Crystal record: KRb3Pd2O4 (Cm)

This crystal was derived from Rb2PdO2 (Immm; itself a constructed crystal) by replacing 25% of the Rb by K in an ordered pattern.

Method
The geometry is from r2SCAN (our DFT code, 500 eV cutoff) under symmetry constraints. Single-point runs followed with the hybrid HSE06 (VASP). Values from PBEsol (our DFT code) and the machine-learned potential SevenNet-l3i5+D3(BJ) follow a separate relaxation.

Computing times, on virtual CPUs of a shared AMD EPYC server
Method | k-points | One run
r2SCAN (our DFT code) | 5×5×4 | 75 s on 1 CPU
PBEsol (our DFT code) | 5×5×4 | 33 s on 1 CPU
r2SCAN+D3(BJ) (our DFT code) | 5×5×4 | 2.1 min on 1 CPU
HSE06 (VASP) | 3×3×2 | not given
HSE06+BSE (VASP) | 5×5×4 | not given
SevenNet-l3i5+D3(BJ) | n/a | under 1 s on 1 CPU
One run is the wall time to compute the 10-atom cell from scratch, at fixed geometry with those k-points, plus any analysis of its bands, orbitals and charges, which differs between methods. The time of a method with +BSE in its name includes its semilocal bands and screening, but not the run whose gap it borrows.

Structure
The crystal is monoclinic (Cm). Its primitive cell in extended XYZ format, in Å:
10
Lattice="1.5915 3.0821 -4.4604 1.5915 -3.0821 -4.4604 -6.3606 0 0.0019" pbc="T T T"
O -1.595 -1.757 -4.496
O -4.765 -1.758 -4.45
O -1.595 1.757 -4.496
O -4.765 1.758 -4.45
K -3.174 0 -5.98
Rb 0.006 0 -6.067
Rb -3.182 0 -2.865
Rb 0.001 0 -2.872
Pd -1.591 0 -8.917
Pd -1.588 0 -0.001

Properties
Property | r2SCAN | HSE06 | PBEsol | SevenNet-l3i5+D3(BJ)
Band gap (eV) | 1.60 | 3.09 | 1.24 | n/a
Formation energy (eV/atom) | −1.134 | n/a | −1.029 | −1.043
Volume per atom (Å³) | 17.49 | n/a | 17.12 | 17.81
Mean static permittivity | 9.3 | n/a | 10.1 | n/a
Bulk modulus (GPa) | n/a | n/a | 59 | 54
Harmonic-mean electron mass (m_e) | 2.315 | n/a | 2.052 | n/a

In r2SCAN the gap is indirect; the valence edge is mainly O p and Pd d; the conduction edge is mainly Pd d and O p. Excitons were added by the Bethe-Salpeter equation (HSE06+BSE, in VASP), on r2SCAN bands moved rigidly to the gap of HSE06. A supercell's folded zone can make an indirect gap and its exciton count as direct. In tests, such excitons' binding energies lay 10 to 90% above those of published calculations. The ions are held still. In a polar crystal their screening weakens the real binding, at times severalfold if it is well under 1 eV. In HSE06+BSE, the lowest direct exciton's binding energy is 1.93 eV. The binding energy counts from the smallest direct gap, and that exciton is dark or weak.

Stability
At 0 K, r2SCAN finds no imaginary vibration at the zone centre. Its r2SCAN energy of mixing from Rb2PdO2 and K2PdO2 in the Immm structure is +5 meV/atom.